Relaxed structures: Sb8S9

In Sb8S9, every Sb atom was replaced by P or As. Each began in the structure of Sb8S9, and the atoms and the lattice relaxed within its symmetry.

P8S9 (R-3m), unstable to distortion according to a learned potential, relaxed in rev-vdW-DF2 (VASP):
{"group": "R-3m", "cell": {"a": 3.44, "c": 91.095}, "sites": [["P", "6c", 0, 0, 0.1138], ["P", "6c", 0, 0, 0.1733], ["P", "6c", 0, 0, 0.3508], ["P", "6c", 0, 0, 0.4122], ["S", "3a", 0, 0, 0], ["S", "6c", 0, 0, 0.0644], ["S", "6c", 0, 0, 0.2369], ["S", "6c", 0, 0, 0.3013], ["S", "6c", 0, 0, 0.4618]]}

As8S9 (R-3m), unstable to distortion according to a learned potential, relaxed in r2SCAN+D3(BJ) (VASP):
{"group": "R-3m", "cell": {"a": 3.603, "c": 93.647}, "sites": [["As", "6c", 0, 0, 0.1137], ["As", "6c", 0, 0, 0.1739], ["As", "6c", 0, 0, 0.3512], ["As", "6c", 0, 0, 0.4113], ["S", "3a", 0, 0, 0], ["S", "6c", 0, 0, 0.0636], ["S", "6c", 0, 0, 0.2374], ["S", "6c", 0, 0, 0.301], ["S", "6c", 0, 0, 0.4616]]}

As8S9 (R-3m), unstable to distortion according to a learned potential, relaxed in rev-vdW-DF2 (VASP):
{"group": "R-3m", "cell": {"a": 3.653, "c": 91.136}, "sites": [["As", "6c", 0, 0, 0.1158], ["As", "6c", 0, 0, 0.1742], ["As", "6c", 0, 0, 0.3518], ["As", "6c", 0, 0, 0.4123], ["S", "3a", 0, 0, 0], ["S", "6c", 0, 0, 0.0641], ["S", "6c", 0, 0, 0.2358], ["S", "6c", 0, 0, 0.2999], ["S", "6c", 0, 0, 0.4643]]}
